Relaxed point defects in InGaAgAuO4 (P2/c)

Each is one defect in a periodic cell, named by the atoms that it adds and removes. Nearby atoms may have rearranged, and its site needn't be the most stable one. Unless it was free, the lattice is the bulk crystal's, which may come from another functional.

Ag in place of one Ga atom (Ag9Au8Ga7In8O32, charge -2), loosely relaxed in r2SCAN:
64
Lattice="4.9312 -6.3057 5.2089 4.9312 6.3057 5.2089 -3.1066 0 10.4167" pbc="T T T"
O 0.053 0.883 3.418
Au 2.075 -2.446 3.803
Ag 2.074 0.862 3.899
O 4.089 0.942 4.392
O 4.065 3.836 4.537
O -0.736 -0.951 5.974
In 4.532 -5.432 6.51
Ag 4.575 -2.387 6.513
Ag 1.253 -0.813 6.523
In 4.544 0.85 6.512
Au 1.287 2.421 6.537
Ga 4.537 3.946 6.51
O 3.176 -0.608 7.119
O 3.262 2.522 7.148
O 3.092 -4.075 7.311
O 5.015 3.833 8.482
O -1.487 0.857 8.559
O 4.99 0.938 8.632
O 5.028 -2.512 8.819
Au 0.524 -2.429 9.13
In 3.774 -0.817 9.105
Ag 0.54 0.831 9.081
Ag 7.009 0.859 9.118
Ga 3.754 2.383 9.11
In 3.749 5.491 9.092
Ga 3.748 -3.95 9.156
Au 7.003 -2.448 9.22
O 2.549 0.928 9.644
O 9.03 0.885 9.599
O 2.476 3.831 9.739
O 2.473 -2.481 9.773
O 4.242 -3.869 11.147
O 4.236 2.49 11.073
O -2.291 -0.897 11.228
O 4.188 -0.898 11.227
Au -0.189 2.352 11.65
In 2.993 -5.537 11.721
Ga 2.985 -2.387 11.719
Ag -0.256 -0.843 11.715
Ag 6.218 -0.837 11.728
In 2.979 0.813 11.716
Ga 2.988 3.911 11.719
Au 6.161 2.345 11.784
O 1.776 -0.899 12.207
O 8.258 -0.897 12.21
O 1.734 -3.871 12.293
O 1.732 2.496 12.362
O 3.499 -2.482 13.664
O 3.499 3.83 13.696
O 3.42 0.931 13.783
Ga 2.222 -3.947 14.28
Au 5.448 -2.428 14.306
In 2.199 -0.814 14.328
Ga 2.219 2.384 14.325
In 2.23 5.491 14.346
Ag 5.436 0.831 14.353
O 0.944 -2.507 14.625
O 7.467 0.858 14.884
O 2.88 -4.087 16.125
O 2.824 -0.581 16.302
O 2.711 2.527 16.289
Ag 4.742 -0.779 16.899
Au 4.689 2.424 16.9
O 6.721 -0.946 17.465

Ag in place of one Ga atom (Ag9Au8Ga7In8O32, charge -1, atomic moments summing to 0.9 μB), relaxed in r2SCAN:
64
Lattice="4.9312 -6.3057 5.2089 4.9312 6.3057 5.2089 -3.1066 0 10.4167" pbc="T T T"
O 0.053 0.893 3.407
Au 2.065 -2.445 3.793
Ag 2.076 0.862 3.901
O 4.097 0.928 4.403
O 4.073 3.827 4.542
O -0.741 -0.937 5.981
In 4.552 -5.467 6.508
Ag 4.522 -2.369 6.51
Ag 1.257 -0.817 6.533
In 4.532 0.851 6.511
Au 1.286 2.416 6.543
Ga 4.541 3.939 6.51
O 3.219 -0.701 7.111
O 3.261 2.509 7.148
O 3.187 -3.947 7.249
O 5.012 3.831 8.477
O -1.498 0.872 8.574
O 4.99 0.931 8.618
O 5.047 -2.493 8.817
Au 0.53 -2.429 9.123
In 3.79 -0.81 9.141
Ag 0.533 0.84 9.099
Ag 7.011 0.859 9.117
Ga 3.76 2.385 9.115
In 3.751 5.49 9.098
Ga 3.781 -3.933 9.171
Au 7.019 -2.444 9.228
O 2.557 0.926 9.642
O 9.033 0.89 9.611
O 2.477 3.827 9.743
O 2.484 -2.478 9.765
O 4.247 -3.87 11.149
O 4.262 2.489 11.086
O -2.281 -0.907 11.217
O 4.2 -0.896 11.249
In 2.979 -5.53 11.714
Ga 2.988 -2.388 11.717
Ag -0.248 -0.85 11.697
Ag 6.227 -0.846 11.737
In 2.992 0.822 11.723
Au -0.22 2.387 11.681
Au 6.212 2.406 11.749
Ga 2.984 3.914 11.717
O 1.78 -0.893 12.186
O 8.261 -0.893 12.213
O 1.727 -3.867 12.286
O 1.723 2.487 12.359
O 3.493 -2.481 13.668
O 3.498 3.826 13.691
O 3.425 0.913 13.809
Ga 2.208 -3.942 14.27
Au 5.445 -2.432 14.316
In 2.183 -0.817 14.294
Ag 5.45 0.847 14.331
Ga 2.222 2.381 14.325
In 2.224 5.488 14.331
O 0.932 -2.502 14.614
O 7.477 0.885 14.846
O 2.812 -3.978 16.174
O 2.711 -0.752 16.347
O 2.714 2.495 16.293
Ag 4.687 -0.845 16.918
Au 4.688 2.408 16.896
O 6.698 -0.937 17.447

Ag in place of one In atom (Ag9Au8Ga8In7O32, charge -2), loosely relaxed in r2SCAN:
64
Lattice="4.9312 -6.3057 5.2089 4.9312 6.3057 5.2089 -3.1066 0 10.4167" pbc="T T T"
O 0.064 0.923 3.631
Au 2.07 -2.443 3.906
Ag 2.083 0.862 3.934
O 4.113 0.898 4.392
O 4.029 -2.455 4.522
O 4.036 3.787 4.517
O -0.742 -0.916 5.985
Ag 4.56 -5.506 6.517
Ga 4.54 -2.424 6.504
Ag 1.292 -0.831 6.489
In 4.539 0.793 6.508
Au 1.286 2.406 6.526
Ga 4.537 3.893 6.507
O 3.323 -0.89 7.01
O 3.261 2.406 7.149
O 3.253 5.191 7.058
O 3.204 -3.674 7.23
O 5.052 -2.459 8.488
O 5.044 3.786 8.494
O -1.478 0.907 8.589
O 4.975 0.893 8.622
Ga 3.769 -3.937 9.098
Au 0.51 -2.411 9.127
Au 7.006 -2.444 9.113
In 3.756 -0.824 9.098
Ag 0.527 0.86 9.121
Ag 7.007 0.864 9.081
Ga 3.766 2.38 9.117
In 3.782 5.517 9.057
O 2.549 0.905 9.627
O 2.494 3.821 9.749
O 2.477 -2.454 9.766
O 4.248 -3.8 11.109
O 4.261 2.472 11.09
O 4.198 -0.888 11.197
In 2.987 -5.493 11.716
Ga 2.984 -2.368 11.713
Ag -0.256 -0.891 11.733
Ag 6.225 -0.897 11.701
In 2.988 0.821 11.717
Au -0.248 2.485 11.685
Ga 2.988 3.933 11.717
Au 6.229 2.476 11.752
O 1.774 -0.885 12.233
O 1.726 -3.801 12.322
O 1.718 2.475 12.343
O 3.497 -2.455 13.661
O 3.483 3.825 13.684
O 3.431 0.904 13.806
Ga 2.211 -3.935 14.333
Au 5.464 -2.412 14.308
In 2.224 -0.823 14.33
Ag 5.453 0.862 14.31
Ga 2.214 2.383 14.316
In 2.188 5.522 14.374
O 7.456 0.911 14.842
O 2.782 -3.661 16.195
O 2.712 2.406 16.284
O 2.649 -0.889 16.42
O 2.719 5.186 16.371
Ag 4.678 -0.827 16.945
Au 4.686 2.408 16.911
O 6.713 -0.913 17.447
O 5.916 0.932 19.821

Ag in place of one In atom (Ag9Au8Ga8In7O32, charge -1, atomic moments summing to 1 μB), relaxed in r2SCAN:
64
Lattice="4.9312 -6.3057 5.2089 4.9312 6.3057 5.2089 -3.1066 0 10.4167" pbc="T T T"
O 0.036 0.923 3.406
Au 2.072 -2.44 3.9
Ag 2.061 0.86 3.873
O 4.09 0.897 4.398
O 4.032 -2.471 4.532
O 4.041 3.793 4.518
O -0.739 -0.904 5.971
Ag 4.554 -5.476 6.5
Ga 4.519 -2.393 6.516
Ag 1.289 -0.825 6.496
In 4.536 0.804 6.509
Au 1.298 2.409 6.501
Ga 4.557 3.903 6.5
O 3.316 -0.871 7.024
O 3.264 2.448 7.143
O 3.187 -3.663 7.216
O 5.046 -2.461 8.494
O 5.04 3.803 8.489
O -1.496 0.907 8.6
O 4.99 0.902 8.617
Ga 3.744 -3.919 9.085
Au 0.516 -2.421 9.123
Au 7.01 -2.44 9.107
In 3.767 -0.815 9.114
Ag 0.525 0.855 9.123
Ag 7.023 0.864 9.136
Ga 3.769 2.379 9.114
In 3.764 5.504 9.064
O 2.553 0.907 9.625
O 9.048 0.906 9.602
O 2.487 3.83 9.74
O 2.478 -2.459 9.777
O 4.259 -3.829 11.083
O 4.252 2.479 11.084
O -2.199 -1.094 11.168
O 4.211 -0.904 11.213
In 2.984 -5.496 11.717
Ga 2.991 -2.38 11.722
Ag -0.236 -0.911 11.72
Ag 6.244 -0.892 11.709
In 2.991 0.815 11.717
Au -0.255 2.466 11.697
Au 6.213 2.492 11.738
Ga 2.983 3.932 11.711
O 8.244 -1.006 12.219
O 1.783 -0.901 12.234
O 1.712 2.476 12.337
O 1.715 -3.829 12.359
O 3.492 -2.475 13.681
O 3.49 3.81 13.672
O 3.424 0.897 13.808
Ga 2.221 -3.93 14.348
Au 5.458 -2.424 14.31
In 2.21 -0.82 14.33
Ag 5.455 0.861 14.307
Ga 2.207 2.371 14.311
In 2.227 5.49 14.364
O 7.473 0.911 14.834
O 2.741 -3.726 16.261
O 2.717 2.41 16.281
O 2.642 -0.901 16.421
Ag 4.671 -0.838 16.949
Au 4.683 2.392 16.923
O 6.707 -0.906 17.458

Ga in place of one O atom (Ag8Au8Ga9In8O31, charge +1), loosely relaxed in r2SCAN:
64
Lattice="4.9312 -6.3057 5.2089 4.9312 6.3057 5.2089 -3.1066 0 10.4167" pbc="T T T"
Ga 1.979 2.023 3.525
Au 2.044 -2.566 3.778
O 3.999 -2.481 4.406
O 4.029 0.966 4.361
O 4.043 3.85 4.509
Ag 1.953 -0.106 4.683
O -0.705 -0.908 6
Ga 4.447 -2.333 6.284
Au 1.282 2.429 6.419
Ga 4.509 3.951 6.431
In 4.526 -5.457 6.481
In 4.538 0.85 6.463
Ag 1.199 -0.949 7.04
O 3.382 -0.935 7.064
O 3.232 2.505 7.081
O 3.309 -3.722 7.165
O 5.02 3.813 8.413
O 5.002 1.015 8.532
O 4.994 -5.215 8.589
O -1.488 0.906 8.609
Ga 3.554 -4.006 9.133
Au 6.551 -1.88 9.094
In 4.036 -0.834 9.138
Ag 0.544 0.896 9.145
Ag 7.012 0.905 9.058
Ga 3.723 2.387 9.061
In 3.831 5.484 9.11
Au 0.506 -2.492 9.175
O 2.601 0.854 9.559
O 9.021 0.946 9.596
O 2.531 -2.464 9.702
O 2.485 3.839 9.711
O 4.226 -3.845 11.037
O 4.276 2.492 11.045
O -2.297 -0.857 11.201
O 4.194 -0.896 11.279
Au -0.254 2.514 11.61
In 2.987 -5.517 11.726
Ga 2.984 -2.369 11.694
Ag -0.278 -0.846 11.678
In 2.971 0.835 11.663
Au 6.235 2.482 11.706
Ga 2.988 3.933 11.689
Ag 6.219 -0.835 11.831
O 1.743 -0.903 12.16
O 8.27 -0.851 12.247
O 1.725 -3.834 12.303
O 1.712 2.511 12.277
O 3.476 -2.462 13.672
O 3.492 3.839 13.672
O 3.384 0.95 13.766
In 2.177 -0.754 14.231
Ga 2.228 -3.921 14.262
Au 5.449 -2.415 14.292
Ag 5.394 0.799 14.302
Ga 2.197 2.435 14.3
In 2.179 5.49 14.309
O 7.427 0.814 14.822
O 2.66 -3.762 16.248
O 2.607 -0.898 16.317
O 2.727 2.486 16.262
Ag 4.646 -0.819 16.883
Au 4.687 2.42 16.877
O 6.684 -0.899 17.414

Ga in place of one O atom (Ag8Au8Ga9In8O31, charge +3), loosely relaxed in r2SCAN:
64
Lattice="4.9312 -6.3057 5.2089 4.9312 6.3057 5.2089 -3.1066 0 10.4167" pbc="T T T"
O 0.301 1.222 3.406
Au 2.03 -2.539 3.78
Ga 2.215 2.204 3.76
O 3.784 1.086 4.294
O 3.981 -2.468 4.416
O 4.016 3.834 4.509
Ag 1.729 -0.088 4.692
O -0.717 -0.885 5.979
Ga 4.437 -2.322 6.288
Au 1.303 2.466 6.422
Ga 4.506 3.965 6.441
In 4.615 -5.435 6.517
In 4.489 0.864 6.47
Ag 1.165 -0.973 7.065
O 3.358 -0.926 7.065
O 3.228 2.52 7.098
O 3.36 -3.726 7.201
O 5.005 3.824 8.421
O -1.51 0.919 8.604
O 4.984 0.977 8.559
Au 6.524 -1.756 9.005
Ga 3.645 -3.982 9.147
In 3.858 -0.78 9.145
Ag 6.994 0.956 9.099
Ga 3.729 2.397 9.101
In 3.751 5.459 9.103
Au 0.506 -2.499 9.19
Ag 0.501 0.908 9.173
O 2.552 0.905 9.591
O 9.012 0.968 9.635
O 2.541 -2.474 9.714
O 2.453 3.825 9.725
O 4.264 -3.818 11.045
O 4.275 2.505 11.08
O -2.295 -0.875 11.187
O 4.207 -0.875 11.245
Ag -0.274 -0.872 11.642
In 2.975 -5.497 11.717
Ga 2.987 -2.358 11.703
In 2.97 0.858 11.695
Au 6.255 2.476 11.742
Au -0.268 2.554 11.705
Ga 2.976 3.955 11.7
Ag 6.233 -0.758 11.777
O 1.744 -0.883 12.149
O 8.282 -0.802 12.245
O 1.706 -3.822 12.297
O 1.681 2.529 12.315
O 3.459 -2.448 13.667
O 3.492 3.863 13.679
O 3.317 0.946 13.821
In 2.111 -0.756 14.212
Ga 2.217 -3.912 14.259
Au 5.421 -2.428 14.292
Ag 5.398 0.828 14.296
Ga 2.224 2.477 14.308
In 2.144 5.514 14.299
O 7.49 0.852 14.785
O 2.699 -3.718 16.273
O 2.55 -0.836 16.283
O 2.689 2.459 16.261
Ag 4.619 -0.766 16.835
Au 4.666 2.403 16.875
O 6.66 -0.886 17.401

Ga in place of one O atom (Ag8Au8Ga9In8O31, charge -1), loosely relaxed in r2SCAN:
64
Lattice="4.9312 -6.3057 5.2089 4.9312 6.3057 5.2089 -3.1066 0 10.4167" pbc="T T T"
Ag 1.318 0.394 3.609
Au 2.053 -2.396 3.896
Ga 2.641 2.431 4.144
O 4.142 0.985 4.415
O 3.998 -2.482 4.548
O 4.182 3.564 4.619
O -0.717 -0.934 5.968
Ga 4.475 -2.407 6.519
Ag 1.28 -0.858 6.497
In 4.565 0.783 6.522
Au 1.28 2.411 6.473
Ga 4.595 3.868 6.51
In 4.619 -5.539 6.617
O 3.279 -0.89 7.005
O 3.177 -3.917 7.124
O 3.249 2.437 7.124
O 4.82 -2.56 8.447
O 5.042 3.739 8.449
O -1.574 0.833 8.638
O 4.926 0.926 8.622
Au 6.975 -1.473 8.756
In 3.803 5.491 9.045
Ga 3.557 -3.806 9.1
Au 0.449 -2.374 9.112
In 3.761 -0.811 9.111
Ag 0.451 0.82 9.133
Ga 3.697 2.364 9.09
Ag 6.97 1.123 9.204
O 2.487 0.893 9.607
O 9.025 0.998 9.736
O 2.492 3.849 9.693
O 2.38 -2.426 9.797
O 4.227 -3.808 11.069
O 4.203 2.468 11.061
O 4.155 -0.91 11.217
Ag -0.301 -0.884 11.643
Ag 6.233 -0.896 11.599
In 3.056 -5.51 11.742
In 2.935 0.805 11.697
Au 6.156 2.389 11.712
Ga 2.977 3.925 11.695
Ga 2.961 -2.371 11.752
Au -0.259 2.48 11.78
O 8.243 -0.999 12.167
O 1.716 -0.904 12.231
O 1.761 -3.845 12.375
O 1.734 2.48 12.352
O 3.461 -2.47 13.709
O 3.456 3.862 13.659
O 3.483 0.842 13.78
Ag 5.523 0.818 14.24
Au 5.448 -2.44 14.285
In 2.114 -0.806 14.31
In 1.866 5.463 14.257
Ga 2.237 -3.944 14.37
Ga 2.444 2.344 14.372
O 7.551 0.915 14.804
O 2.709 -3.797 16.322
O 2.621 5.325 16.291
O 2.587 -0.934 16.37
O 2.833 2.376 16.359
Ag 4.709 -0.779 16.614
Au 4.757 2.366 16.97
O 6.717 -0.893 17.336

Ga in place of one O atom (Ag8Au8Ga9In8O31, charge +2, atomic moments summing to 0.8 μB), loosely relaxed in r2SCAN:
64
Lattice="4.9312 -6.3057 5.2089 4.9312 6.3057 5.2089 -3.1066 0 10.4167" pbc="T T T"
O -0.036 0.943 3.392
Ag 1.949 0.154 3.832
Au 2.028 -2.53 3.889
Ga 2.666 2.589 4.22
O 3.99 1.091 4.42
O 3.999 -2.478 4.482
O 4.098 3.771 4.57
O -0.759 -0.89 5.978
Ga 4.461 -2.335 6.373
In 4.514 -5.451 6.51
Ag 1.257 -0.853 6.539
In 4.56 0.848 6.531
Au 1.306 2.478 6.469
Ga 4.57 3.961 6.533
O 3.31 -0.879 6.998
O 3.254 2.515 7.118
O 3.29 -3.721 7.196
O 5.006 3.841 8.484
Au 6.014 -2.05 8.564
O -1.519 0.914 8.618
O 4.945 0.979 8.611
Au 0.546 -2.393 9.096
In 3.707 -0.758 9.12
Ag 6.969 0.838 9.122
Ag 0.494 0.879 9.116
Ga 3.729 2.416 9.127
In 3.678 5.499 9.094
Ga 3.644 -3.987 9.152
O 2.511 0.941 9.613
O 9 0.94 9.627
O 2.514 -2.471 9.732
O 2.442 3.832 9.743
O 4.263 -3.817 11.068
O 4.245 2.508 11.095
O -2.301 -0.874 11.201
O 4.166 -0.868 11.227
Ag -0.268 -0.868 11.625
In 2.976 -5.493 11.74
Ga 2.994 -2.357 11.722
Ag 6.203 -0.816 11.695
In 2.953 0.86 11.711
Au 6.219 2.481 11.748
Ga 2.961 3.955 11.714
Au -0.285 2.509 11.799
O 1.733 -0.877 12.191
O 8.231 -0.887 12.2
O 1.736 -3.804 12.344
O 1.703 2.524 12.385
O 3.462 -2.447 13.688
O 3.512 3.895 13.687
O 3.389 0.909 13.816
Ga 2.219 -3.915 14.304
Au 5.415 -2.433 14.318
In 2.136 -0.774 14.254
Ag 5.407 0.847 14.314
In 2.155 5.52 14.319
Ga 2.398 2.445 14.362
O 7.403 0.895 14.865
O 2.685 -3.782 16.288
O 2.599 -0.843 16.304
O 2.762 2.478 16.325
Ag 4.644 -0.789 16.852
Au 4.717 2.434 16.934
O 6.656 -0.894 17.443

Ga in place of one Ag atom (Ag7Au8Ga9In8O32, charge +2), loosely relaxed in r2SCAN:
64
Lattice="4.9312 -6.3057 5.2089 4.9312 6.3057 5.2089 -3.1066 0 10.4167" pbc="T T T"
O 0.072 0.921 3.418
Au 2.092 -2.386 3.952
Ag 2.094 0.824 3.97
O 4.144 0.889 4.463
O 4.029 3.835 4.525
O 4.096 -2.431 4.572
O -0.821 -0.884 6.064
In 4.517 -5.498 6.53
Ga 4.555 -2.401 6.519
Ag 1.303 -0.848 6.512
In 4.627 0.845 6.537
Au 1.298 2.453 6.523
Ga 4.54 3.947 6.535
O 3.432 -0.878 6.95
O 3.275 -3.812 7.15
O 3.267 2.496 7.145
O 5.067 -2.461 8.464
O 5.05 3.845 8.512
O -1.547 0.878 8.562
O 4.988 0.92 8.619
Ga 3.776 -3.913 9.121
Au 0.503 -2.382 9.075
Au 7.02 -2.412 9.076
In 3.754 -0.798 9.088
Ag 0.507 0.805 9.056
Ga 3.76 2.388 9.11
In 3.781 5.508 9.141
Ag 6.997 0.924 9.161
O 2.53 0.919 9.608
O 9.024 0.937 9.632
O 2.48 -2.459 9.717
O 2.46 3.842 9.765
O 4.263 -3.807 11.093
O 4.259 2.492 11.084
O -2.289 -0.89 11.206
O 4.212 -0.906 11.191
In 2.917 -5.462 11.696
Ga 2.983 -2.359 11.691
Ag -0.262 -0.839 11.724
Ag 6.232 -0.845 11.706
In 3.011 0.808 11.703
Au -0.256 2.327 11.737
Au 6.233 2.455 11.723
Ga 2.988 3.904 11.714
O 1.772 -0.887 12.226
O 8.244 -0.904 12.254
O 1.709 -3.784 12.355
O 1.694 2.457 12.351
O 3.502 -2.47 13.708
O 3.432 3.878 13.659
O 3.438 0.932 13.812
Ga 2.205 -3.919 14.316
In 2.242 -0.794 14.317
Ag 5.464 0.933 14.29
Ga 2.22 2.391 14.335
In 2.158 5.509 14.321
Au 5.441 -2.412 14.353
O 7.476 0.924 14.824
O 2.733 -3.851 16.301
O 2.72 2.52 16.295
O 2.97 -0.939 16.475
Ga 4.713 -1.453 16.799
Au 4.68 2.505 16.93
O 6.395 -0.935 17.356

Ga in place of one Ag atom (Ag7Au8Ga9In8O32, charge +1, atomic moments summing to 0.9 μB), loosely relaxed in r2SCAN:
64
Lattice="4.9312 -6.3057 5.2089 4.9312 6.3057 5.2089 -3.1066 0 10.4167" pbc="T T T"
O 0.069 0.916 3.405
Au 2.088 -2.399 3.929
Ag 2.093 0.843 3.948
O 4.133 0.901 4.448
O 4.038 3.833 4.529
O 4.075 -2.44 4.563
O -0.786 -0.887 6.046
In 4.515 -5.493 6.517
Ga 4.551 -2.392 6.518
Ag 1.303 -0.836 6.512
In 4.617 0.831 6.53
Au 1.296 2.456 6.521
Ga 4.538 3.941 6.519
O 3.395 -0.884 6.973
O 3.267 2.483 7.136
O 3.27 -3.813 7.152
O 5.052 -2.465 8.475
O 5.048 3.839 8.491
O -1.538 0.893 8.574
O 4.978 0.918 8.62
Ga 3.778 -3.915 9.121
Au 0.51 -2.393 9.099
Au 7.021 -2.397 9.074
In 3.75 -0.802 9.098
Ag 0.507 0.839 9.08
Ga 3.759 2.389 9.109
In 3.786 5.502 9.132
Ag 6.99 0.912 9.162
O 2.535 0.919 9.619
O 9.019 0.929 9.623
O 2.484 -2.463 9.733
O 2.486 3.839 9.754
O 4.261 -3.82 11.093
O 4.266 2.49 11.085
O -2.29 -0.89 11.201
O 4.21 -0.907 11.198
In 2.921 -5.475 11.702
Ga 2.983 -2.365 11.706
Ag 6.231 -0.851 11.711
Ag -0.263 -0.816 11.725
In 3.014 0.813 11.716
Au -0.253 2.349 11.735
Au 6.234 2.458 11.726
Ga 2.992 3.914 11.716
O 1.772 -0.884 12.229
O 8.247 -0.904 12.245
O 1.703 -3.791 12.351
O 1.72 2.459 12.36
O 3.488 -2.474 13.695
O 3.458 3.868 13.67
O 3.441 0.922 13.823
Ga 2.201 -3.918 14.317
In 2.235 -0.799 14.324
Ag 5.47 0.914 14.295
Ga 2.224 2.39 14.332
In 2.169 5.507 14.313
Au 5.442 -2.397 14.358
O 7.486 0.92 14.821
O 2.71 -3.851 16.295
O 2.72 2.513 16.294
O 2.862 -0.923 16.461
Ga 4.711 -1.426 16.799
Au 4.677 2.488 16.929
O 6.496 -0.92 17.382

Ga in place of one Au atom (Ag8Au7Ga9In8O32, charge +2), loosely relaxed in r2SCAN:
64
Lattice="4.9312 -6.3057 5.2089 4.9312 6.3057 5.2089 -3.1066 0 10.4167" pbc="T T T"
O 0.061 0.893 3.414
Au 2.097 -2.449 3.935
Ag 2.064 0.78 3.954
O 4.085 0.888 4.42
O 4.027 3.805 4.502
O 4.098 -2.518 4.571
O -0.739 -0.917 5.996
In 4.609 -5.503 6.537
Ga 4.539 -2.378 6.51
Ag 1.3 -0.899 6.509
In 4.53 0.815 6.523
Au 1.3 2.471 6.515
Ga 4.54 3.916 6.533
O 3.342 -0.914 7.018
O 3.307 -3.842 7.116
O 3.259 2.488 7.15
O 5.077 -2.5 8.459
O 5.044 3.82 8.509
O -1.479 0.887 8.596
O 5.008 0.9 8.613
Au 7.035 -2.519 9.025
Ga 3.751 -3.94 9.098
Au 0.508 -2.447 9.071
In 3.791 -0.821 9.116
Ag 0.546 0.777 9.054
Ga 3.788 2.364 9.129
In 3.744 5.483 9.108
Ag 7.041 0.911 9.166
O 2.547 0.896 9.602
O 2.488 -2.484 9.716
O 9.098 0.937 9.674
O 2.457 3.804 9.768
O 4.276 -3.817 11.075
O 4.233 2.462 11.111
O -2.274 -0.943 11.206
O 4.207 -0.911 11.216
In 3.004 -5.49 11.701
Ga 2.994 -2.39 11.691
Ag -0.252 -0.965 11.719
Ag 6.232 -0.827 11.713
In 2.926 0.804 11.687
Au 6.237 2.405 11.715
Ga -0.253 3.013 11.72
Ga 2.994 3.928 11.713
O 1.771 -0.94 12.229
O 8.256 -0.909 12.219
O 1.723 -3.835 12.344
O 1.473 2.505 12.256
O 3.508 -2.505 13.725
O 3.437 3.785 13.653
O 3.371 0.932 13.76
Ga 2.247 -3.937 14.303
In 2.209 -0.819 14.321
Ag 5.428 0.91 14.269
Ga 2.183 2.368 14.339
In 2.224 5.487 14.325
Au 5.431 -2.521 14.413
O 7.462 0.901 14.818
O 2.705 2.468 16.297
O 2.956 -3.803 16.388
O 2.687 -0.899 16.422
Ag 4.681 -0.701 16.923
Au 4.682 2.395 16.921
O 6.675 -0.897 17.434

Ga in place of one Au atom (Ag8Au7Ga9In8O32, charge +1, atomic moments summing to 0.9 μB), loosely relaxed in r2SCAN:
64
Lattice="4.9312 -6.3057 5.2089 4.9312 6.3057 5.2089 -3.1066 0 10.4167" pbc="T T T"
O 0.053 0.89 3.414
Au 2.08 -2.442 3.918
Ag 2.059 0.789 3.953
O 4.086 0.896 4.405
O 4.061 -2.502 4.548
O 4.043 3.81 4.518
O -0.728 -0.923 5.992
In 4.601 -5.494 6.527
Ga 4.532 -2.389 6.504
Ag 1.299 -0.899 6.514
In 4.522 0.809 6.508
Au 1.303 2.47 6.507
Ga 4.542 3.915 6.515
O 3.33 -0.92 7.023
O 3.284 -3.848 7.13
O 3.26 2.483 7.141
O 5.055 -2.503 8.469
O 5.04 3.818 8.488
O -1.479 0.893 8.61
O 5.001 0.898 8.601
Au 7.035 -2.513 9.028
Ga 3.754 -3.939 9.105
Au 0.521 -2.442 9.101
In 3.791 -0.824 9.119
Ag 0.553 0.791 9.054
Ag 7.03 0.888 9.144
Ga 3.786 2.365 9.122
In 3.747 5.479 9.106
O 2.556 0.894 9.604
O 2.495 -2.485 9.735
O 9.07 0.915 9.652
O 2.48 3.803 9.756
O 4.275 -3.823 11.083
O 4.253 2.457 11.097
O -2.271 -0.936 11.21
O 4.206 -0.907 11.221
In 3.012 -5.496 11.718
Ga 2.99 -2.391 11.708
Ag -0.253 -0.958 11.722
Ag 6.234 -0.833 11.71
In 2.937 0.812 11.7
Au 6.234 2.404 11.72
Ga -0.251 3.029 11.714
Ga 3 3.917 11.72
O 1.768 -0.932 12.223
O 8.26 -0.904 12.214
O 1.593 2.496 12.298
O 1.719 -3.843 12.351
O 3.492 -2.498 13.705
O 3.474 3.802 13.674
O 3.4 0.91 13.784
Ga 2.235 -3.937 14.325
In 2.204 -0.821 14.316
Ag 5.439 0.892 14.297
Ga 2.197 2.369 14.316
In 2.228 5.485 14.325
Au 5.431 -2.516 14.405
O 7.469 0.9 14.831
O 2.837 -3.811 16.344
O 2.709 2.459 16.289
O 2.653 -0.902 16.412
Ag 4.677 -0.652 16.923
Au 4.679 2.401 16.928
O 6.703 -0.898 17.44

Au in place of one O atom (Ag8Au9Ga8In8O31, charge +1), loosely relaxed in r2SCAN:
64
Lattice="4.9312 -6.3057 5.2089 4.9312 6.3057 5.2089 -3.1066 0 10.4167" pbc="T T T"
Au 2.072 -2.445 3.931
Au 0.751 1.106 4.147
O 4.116 0.915 4.458
O 4.031 -2.456 4.58
O 3.995 3.816 4.572
O -0.778 -0.911 6.072
O 5.729 -0.891 6.087
Ga 4.504 -2.36 6.546
Ag 1.265 -0.851 6.508
In 4.472 0.829 6.536
Ga 4.524 3.929 6.541
In 4.675 -5.495 6.638
Au 1.238 2.497 6.589
O 3.275 -0.904 7.055
O 3.277 -3.865 7.192
O 3.217 2.511 7.182
O 4.976 -2.441 8.525
O 5.034 3.809 8.511
O 4.966 0.924 8.627
O -1.545 0.906 8.654
Au 0.494 -2.507 8.966
Ga 3.58 -3.782 9.148
Ag 0.491 0.895 9.13
Ga 3.753 2.383 9.15
Au 6.954 -2.45 9.163
In 3.741 -0.76 9.152
Ag 6.991 0.866 9.204
In 3.766 5.454 9.172
O 2.513 0.933 9.659
O 2.403 -2.417 9.763
O 9.019 0.924 9.75
O 2.471 3.838 9.782
O 4.257 2.487 11.11
O 4.179 -3.762 11.177
Ag -0.141 -1.186 11.179
O -2.284 -0.945 11.214
O 4.186 -0.897 11.242
Au 6.233 2.393 11.728
Au -0.254 2.523 11.708
In 2.958 -5.478 11.766
Ga 2.953 -2.343 11.8
Ag 6.237 -0.809 11.756
In 2.983 0.827 11.753
Ga 2.943 3.928 11.755
O 1.749 -0.887 12.283
O 8.285 -0.854 12.299
O 1.672 -3.825 12.401
O 1.69 2.489 12.368
Ag -0.322 0.228 13.284
O 3.432 3.819 13.694
O 3.472 -2.478 13.751
O 3.441 0.921 13.837
Ag 5.476 0.817 14.34
Ga 2.167 -3.928 14.377
Au 5.44 -2.411 14.364
In 2.286 -0.803 14.41
Ga 2.194 2.378 14.369
In 2.126 5.502 14.351
O 7.53 0.922 14.831
O 2.704 -3.781 16.343
O 2.685 2.47 16.333
Ag 4.635 -0.8 17.003
Au 4.64 2.367 16.981
O 6.657 -0.882 17.463
